Relaxed structures: Fm-3m NaBr(110) on P3221 SiO2(01-11)

4 cells of NaBr(110) on 3 of SiO2(01-11), with [1-12] along [1-213]; the film is strained by +1.4% and +0.6% in the plane and −0.5% along its normal. The learned potential PET-MAD placed the film on the substrate, for up to three pairs of terminations. DFT then relaxed up to 6 Å on each side of the interface, with the rest of the substrate held and the rest of the film rigid, and the same atoms of each slab alone.

The interface (36 Br, 36 Na, 108 O and 54 Si atoms), relaxed in r2SCAN+rVV10:
234
Lattice="-2.437 6.8404 0 -12.185 -6.8404 0 0 0 50.4" pbc="T T F"
O -13.514 -1.362 6.501
O -8.64 -1.362 6.501
O -3.766 -1.362 6.501
O -10.377 -3.368 7.3
O -7.94 3.472 7.3
O -3.065 3.472 7.3
Si -9.454 -2.025 7.615
Si -4.58 -2.025 7.615
Si -2.143 4.815 7.615
O -12.298 -5.225 7.765
O -9.861 1.616 7.765
O -4.987 1.616 7.765
Si -10.875 -4.575 8.185
Si -8.438 2.265 8.185
Si -3.564 2.265 8.185
O -12.319 0.99 8.314
O -7.445 0.99 8.314
O -2.571 0.99 8.314
O -10.539 -0.976 8.404
O -5.665 -0.976 8.404
O -3.228 5.864 8.404
Si -10.815 0.562 8.47
Si -5.941 0.562 8.47
Si -1.067 0.562 8.47
O -13.479 -2.534 8.973
O -8.605 -2.534 8.973
O -6.168 4.306 8.973
O -11.085 -4.132 9.746
O -8.648 2.708 9.746
O -3.774 2.708 9.746
O -10.47 0.84 10.416
O -5.596 0.84 10.416
O -0.722 0.84 10.416
Si -13.465 -2.137 10.504
Si -8.591 -2.137 10.504
Si -6.154 4.703 10.504
O -12.473 -0.868 10.788
O -7.599 -0.867 10.788
O -2.725 -0.868 10.788
Si -12.012 -4.604 10.938
Si -9.575 2.236 10.938
Si -4.701 2.236 10.938
O -10.006 -1.704 11.139
O -5.132 -1.704 11.139
O -2.695 5.136 11.139
O -13.042 -3.454 11.367
O -8.168 -3.454 11.367
Si -11.025 -0.511 11.358
Si -6.151 -0.511 11.358
Si -1.277 -0.511 11.358
O -5.731 3.386 11.367
O -11.078 -4.918 12.193
O -8.641 1.922 12.193
O -3.767 1.922 12.193
O -11.078 -0.194 12.934
O -6.204 -0.194 12.934
O -1.33 -0.194 12.934
Si -11.053 -4.657 13.789
Si -8.616 2.183 13.789
Si -3.742 2.183 13.789
O -12.947 -1.725 13.937
O -8.073 -1.725 13.937
O -3.199 -1.725 13.937
O -10.093 -3.396 14.11
O -7.656 3.445 14.11
O -2.782 3.444 14.11
Si -12.012 -0.438 14.225
Si -7.138 -0.438 14.225
Si -2.264 -0.438 14.225
O -12.53 -4.321 14.34
O -10.093 2.519 14.34
O -5.219 2.519 14.34
O -12.947 0.849 14.512
O -8.073 0.849 14.512
O -3.199 0.849 14.512
Si -13.49 -3.06 14.66
Si -8.616 -3.06 14.66
Si -6.179 3.78 14.66
O -11.078 -0.683 15.515
O -6.204 -0.683 15.515
O -1.33 -0.683 15.515
O -13.515 -2.799 16.256
O -8.641 -2.799 16.256
O -6.204 4.042 16.256
Si -11.053 -0.421 17.111
Si -6.179 -0.421 17.111
Si -1.305 -0.421 17.111
O -10.51 -4.33 17.259
O -8.073 2.51 17.259
O -3.199 2.51 17.259
O -10.093 0.84 17.431
O -5.219 0.84 17.431
O -0.345 0.84 17.431
Si -9.575 -3.043 17.546
Si -7.138 3.797 17.546
Si -2.264 3.797 17.546
O -12.53 -0.085 17.661
O -7.656 -0.085 17.661
O -2.782 -0.085 17.661
O -10.51 -1.756 17.833
O -5.636 -1.756 17.833
O -3.199 5.085 17.833
Si -11.053 -5.665 17.982
Si -8.616 1.176 17.982
Si -3.742 1.176 17.982
O -8.641 -3.287 18.837
O -6.204 3.553 18.837
O -1.33 3.553 18.837
O -11.078 -5.403 19.577
O -8.641 1.437 19.577
O -3.767 1.437 19.577
Si -8.613 -3.068 20.444
Si -13.428 -2.879 20.4
O -5.779 -0.116 20.437
Si -6.192 3.82 20.439
O -5.155 5.058 20.64
O -12.394 -1.702 20.678
O -10.318 -0.115 20.705
O -0.833 0.021 20.706
O -7.719 -1.776 20.762
Si -4.811 1.121 20.771
Si -11.939 -5.655 20.895
O -5.264 -2.673 20.857
O -10.106 -2.773 20.997
Si -9.445 1.226 20.961
O -2.682 4.289 21.007
O -5.647 2.452 21.108
O -8.041 -4.384 21.165
Si -6.227 -1.44 21.281
O -12.894 -4.243 21.381
Si -10.931 -1.429 21.381
Si -3.779 5.449 21.357
O -10.872 -5.92 22.031
O -3.886 0.681 22.014
O -8.483 1.14 22.254
O -6.21 -1.193 22.847
O -10.994 -1.206 22.964
O -3.882 5.635 22.958
O -6.085 4.269 23.1
Si -1.113 2.818 23.206
O -2.611 2.39 23.431
O -13.119 -2.481 23.451
Si -3.739 1.23 23.517
Si -10.785 -5.558 23.616
O -9.754 -4.341 23.772
O -12.291 -5.015 23.93
Si -2.727 -1.499 23.946
Si -8.372 1.239 23.893
O -5.083 1.868 24.058
Si -12.04 -1.449 24.216
O -7.797 -2.695 24.349
Si -6.768 -1.388 24.394
O -12.85 -0.034 24.407
O -3.246 -0.024 24.413
O -7.526 2.538 24.367
Si -6.032 3.156 24.379
O -7.798 -0.109 24.508
O -9.876 1.488 24.48
Si -8.445 -4.095 24.697
O -5.117 4.303 25.209
O -5.593 -1.54 25.41
O -11.478 -1.965 25.564
Na -4.306 -0.125 26.628
Br -9.187 -4.41 26.771
Na -10.396 -0.36 26.773
Br -2.974 5.968 27.047
Br -5.853 2.226 27.194
Na -12.909 -2.562 27.268
Na -5.74 -2.834 27.356
Br -7.962 -1.087 27.669
Na -4.272 4.088 29.012
Br -1.8 2.421 29.173
Na -11.769 -6.318 29.333
Br -4.285 -1.093 29.286
Br -11.611 -1.045 29.32
Na -6.777 0.685 29.483
Br -9.171 2.362 29.499
Na -9.054 -2.705 29.624
Br -10.436 -4.52 31.328
Na -3.051 0.675 31.327
Na -12.873 -2.788 31.383
Na -5.451 -2.769 31.439
Na -10.376 0.642 31.441
Br -5.435 2.389 31.38
Br -3.107 5.749 31.396
Br -7.917 -1.036 31.572
Na -11.592 -6.19 33.498
Na -9.155 -2.77 33.498
Br -11.592 -1.06 33.498
Br -4.281 -1.06 33.498
Na -6.718 0.65 33.498
Br -9.155 2.361 33.498
Br -1.844 2.361 33.498
Na -4.281 4.071 33.498
Br -10.374 -4.48 35.569
Na -12.811 -2.77 35.569
Na -5.5 -2.77 35.569
Br -7.937 -1.06 35.569
Na -10.374 0.65 35.569
Na -3.063 0.65 35.569
Br -5.5 2.36 35.569
Br -3.063 5.781 35.569
Na -11.592 -6.19 37.64
Na -9.155 -2.77 37.64
Br -11.592 -1.06 37.64
Br -4.281 -1.06 37.64
Na -6.718 0.65 37.64
Br -9.155 2.361 37.64
Br -1.844 2.361 37.64
Na -4.281 4.071 37.64
Br -10.37 -4.482 39.727
Na -12.809 -2.77 39.681
Na -5.498 -2.77 39.681
Br -7.933 -1.062 39.727
Na -10.372 0.65 39.681
Na -3.061 0.65 39.681
Br -5.496 2.359 39.727
Br -3.059 5.779 39.727
Br -11.583 -1.062 41.753
Br -4.272 -1.062 41.753
Br -9.146 2.358 41.753
Br -1.835 2.358 41.753
Na -11.579 -6.189 41.88
Na -9.142 -2.769 41.88
Na -6.705 0.651 41.88
Na -4.268 4.071 41.88
Na -12.8 -2.774 43.665
Na -5.489 -2.774 43.665
Na -10.363 0.646 43.665
Na -3.052 0.646 43.665
Br -10.36 -4.484 43.887
Br -7.923 -1.063 43.887
Br -5.486 2.357 43.887
Br -3.049 5.777 43.887

The strained slab of Fm-3m NaBr(110) alone (36 Br and 36 Na atoms), relaxed in r2SCAN+rVV10:
72
Lattice="-2.437 6.8404 0 -12.185 -6.8404 0 0 0 30.24" pbc="T T F"
Br -10.345 -4.491 6.803
Br -7.908 -1.071 6.803
Br -5.471 2.35 6.803
Br -3.034 5.77 6.803
Na -12.783 -2.779 7.022
Na -5.472 -2.779 7.022
Na -10.346 0.642 7.022
Na -3.035 0.642 7.022
Na -11.566 -6.197 8.808
Na -9.129 -2.777 8.808
Na -6.692 0.643 8.808
Na -4.255 4.063 8.808
Br -11.567 -1.067 8.936
Br -4.256 -1.067 8.936
Br -9.13 2.353 8.936
Br -1.819 2.353 8.936
Br -10.351 -4.487 10.964
Na -12.788 -2.776 11.004
Na -5.477 -2.776 11.004
Br -7.914 -1.067 10.964
Na -10.351 0.644 11.004
Na -3.04 0.644 11.004
Br -5.477 2.353 10.964
Br -3.04 5.774 10.964
Na -11.573 -6.196 13.048
Na -9.136 -2.776 13.048
Br -11.573 -1.066 13.048
Br -4.262 -1.066 13.048
Na -6.699 0.644 13.048
Br -9.136 2.354 13.048
Br -1.825 2.354 13.048
Na -4.262 4.064 13.048
Br -10.354 -4.486 15.119
Na -12.791 -2.776 15.119
Na -5.481 -2.776 15.119
Br -7.917 -1.066 15.119
Na -10.355 0.644 15.119
Na -3.043 0.644 15.119
Br -5.481 2.354 15.119
Br -3.043 5.775 15.119
Na -11.573 -6.196 17.19
Na -9.136 -2.776 17.19
Br -11.573 -1.066 17.19
Br -4.262 -1.066 17.19
Na -6.699 0.644 17.19
Br -9.136 2.354 17.19
Br -1.825 2.354 17.19
Na -4.262 4.064 17.19
Na -12.79 -2.776 19.232
Na -5.479 -2.776 19.232
Na -10.353 0.644 19.232
Na -3.042 0.644 19.232
Br -10.351 -4.488 19.277
Br -7.914 -1.068 19.277
Br -5.477 2.353 19.277
Br -3.04 5.773 19.277
Br -11.564 -1.069 21.303
Br -4.253 -1.069 21.303
Br -9.127 2.352 21.303
Br -1.816 2.352 21.303
Na -11.56 -6.195 21.43
Na -9.123 -2.775 21.43
Na -6.686 0.645 21.43
Na -4.249 4.065 21.43
Na -12.781 -2.78 23.215
Na -5.47 -2.78 23.215
Na -10.344 0.64 23.215
Na -3.033 0.64 23.215
Br -10.341 -4.49 23.437
Br -7.904 -1.069 23.437
Br -5.467 2.351 23.437
Br -3.03 5.771 23.437
